Relaxed structures from a DFT study of AlP (F-43m)

They can include metastable forms and reference structures, such as a clean host or a free molecule. Learned potentials proposed many of the starting structures, and made any amorphous part.

A crystal (AlP), relaxed in rev-vdW-DF2:
2
Lattice="0 2.7458 2.7458 2.7458 0 2.7458 2.7458 2.7458 0" pbc="T T T"
Al 0 0 0
P 1.373 1.373 1.373
